Relaxed surfaces of Ca3Mg5Zn10 (Cc)

Miller indices refer to the conventional cell with roughly a = 9.4 Å, b = 16.0 Å, c = 9.6 Å, beta = 90.3°. A slab's termination, or an adsorbate's site, needn't be the most stable one. Unless it was free, the lattice is the bulk crystal's, which may come from another functional.

A (001) slab (12 Ca, 20 Mg and 40 Zn atoms), relaxed in r2SCAN with the first 36 atoms held:
72
Lattice="9.1421 0 0 -4.5359 7.9375 0 0 0 32.4701" pbc="T T F"
Zn -1.404 4.414 12.234
Zn -0.07 2.036 12.258
Zn 6.417 2.04 12.256
Ca 3.191 2.248 12.314
Ca -3.14 7.148 12.315
Ca 0.42 7.145 12.336
Zn 3.177 5.589 12.867
Zn 7.765 0.146 13.746
Mg 0.932 4.179 13.772
Mg 5.427 4.204 13.767
Zn 0.857 1.497 14.643
Zn 5.5 1.497 14.633
Zn -1.396 2.816 14.561
Zn -1.376 5.516 14.646
Zn 3.176 0.205 14.761
Mg 1.332 6.671 15.449
Mg 3.189 3.131 15.512
Mg 5.15 6.698 15.507
Ca 7.767 0.826 17.039
Zn 1.805 0.955 16.982
Zn 4.532 0.977 16.958
Ca 0.372 3.891 17.037
Zn -1.409 6.589 16.98
Ca 5.999 3.915 17.06
Zn 3.279 5.537 17.591
Mg 3.169 2.888 18.496
Zn -3.722 6.82 18.47
Mg 0.961 6.804 18.491
Zn 3.141 0.191 19.285
Zn 0.878 1.492 19.367
Zn 5.475 1.548 19.37
Zn -1.426 5.524 19.357
Zn -1.394 2.865 19.485
Mg 1.139 4.328 20.236
Mg 5.135 4.473 20.173
Mg 3.263 7.8 20.23
Zn 4.452 0.955 7.498
Ca 0.507 3.956 7.485
Ca 5.803 4.08 7.533
Ca 7.819 0.56 7.556
Zn 1.816 0.911 7.562
Zn -1.456 6.617 7.551
Mg 3.168 2.835 8.983
Mg 0.884 6.831 8.986
Zn 3.277 5.56 9.051
Zn -3.634 6.844 9.077
Zn 0.881 1.508 9.923
Zn 5.484 1.546 9.882
Zn -1.391 2.855 9.921
Zn -1.405 5.508 9.908
Zn 3.145 0.195 9.98
Mg 1.098 4.301 10.741
Mg 5.263 4.349 10.739
Mg 3.236 7.885 10.788
Zn -0.056 2.083 21.66
Zn 6.418 2.093 21.656
Zn -1.396 4.416 21.664
Ca -3.133 7.141 21.728
Ca 3.199 2.297 21.77
Ca 0.43 7.137 21.754
Zn 3.202 5.636 22.534
Zn 7.763 0.232 23.234
Mg 0.931 4.172 23.398
Mg 5.453 4.183 23.391
Zn 5.451 1.471 23.946
Zn 0.928 1.47 23.951
Zn -1.384 2.784 23.978
Zn -1.37 5.575 23.997
Zn 3.188 0.16 24.144
Mg 1.212 6.821 24.753
Mg 5.236 6.829 24.756
Mg 3.193 2.794 24.945

A (001) slab (12 Ca, 20 Mg and 40 Zn atoms), relaxed in r2SCAN with the first 36 atoms held:
72
Lattice="9.1421 0 0 -4.5359 7.9375 0 0 0 33.0358" pbc="T T F"
Zn 7.765 0.146 12.234
Mg 0.932 4.179 12.26
Mg 5.427 4.204 12.254
Zn -1.396 2.816 13.049
Zn 0.857 1.497 13.13
Zn 5.5 1.497 13.12
Zn -1.376 5.516 13.134
Zn 3.176 0.205 13.249
Mg 1.332 6.671 13.937
Mg 3.189 3.131 14
Mg 5.15 6.698 13.994
Zn 4.532 0.977 15.445
Ca 7.767 0.826 15.527
Zn 1.805 0.955 15.469
Ca 0.372 3.891 15.525
Ca 5.999 3.915 15.548
Zn -1.409 6.589 15.468
Zn 3.279 5.537 16.078
Mg 3.169 2.888 16.983
Zn -3.722 6.82 16.958
Mg 0.961 6.804 16.978
Zn 3.141 0.191 17.773
Zn -1.426 5.524 17.844
Zn 0.878 1.492 17.854
Zn 5.475 1.548 17.858
Zn -1.394 2.865 17.972
Mg 1.139 4.328 18.724
Mg 5.135 4.473 18.661
Mg 3.263 7.8 18.718
Zn -0.063 2.047 20.193
Zn 6.423 2.052 20.192
Ca 3.197 2.26 20.249
Zn -1.397 4.425 20.169
Ca -3.133 7.159 20.25
Ca 0.427 7.157 20.271
Zn 3.184 5.6 20.802
Mg 3.175 2.714 7.461
Mg 0.825 6.889 7.485
Zn -3.505 6.923 7.956
Zn 3.181 0.207 8.387
Zn 0.928 1.487 8.494
Zn 5.428 1.515 8.508
Zn -1.417 2.837 8.531
Zn -1.396 5.562 8.495
Mg 5.304 4.328 9.03
Mg 7.782 0 9.105
Mg 1.001 4.234 9.054
Zn -0.072 2.037 10.788
Zn 6.431 2.038 10.795
Ca 3.188 2.301 10.758
Zn -1.391 4.394 10.767
Ca 0.459 7.123 10.789
Ca -3.171 7.132 10.866
Zn 3.188 5.604 11.469
Zn 7.753 0.112 21.762
Mg 0.988 4.203 21.82
Mg 5.382 4.215 21.803
Zn 3.172 0.19 22.573
Zn 0.85 1.491 22.579
Zn 5.506 1.492 22.577
Zn -1.392 2.833 22.624
Zn -1.379 5.502 22.575
Mg 3.18 2.769 23.546
Zn 3.195 5.426 23.484
Mg -3.681 6.821 23.471
Mg 0.934 6.816 23.484
Ca 7.739 0.616 24.96
Zn -1.38 6.575 25.046
Zn 1.841 0.921 25.051
Zn 4.5 0.922 25.056
Ca 0.542 3.965 25.09
Ca 5.822 3.967 25.076
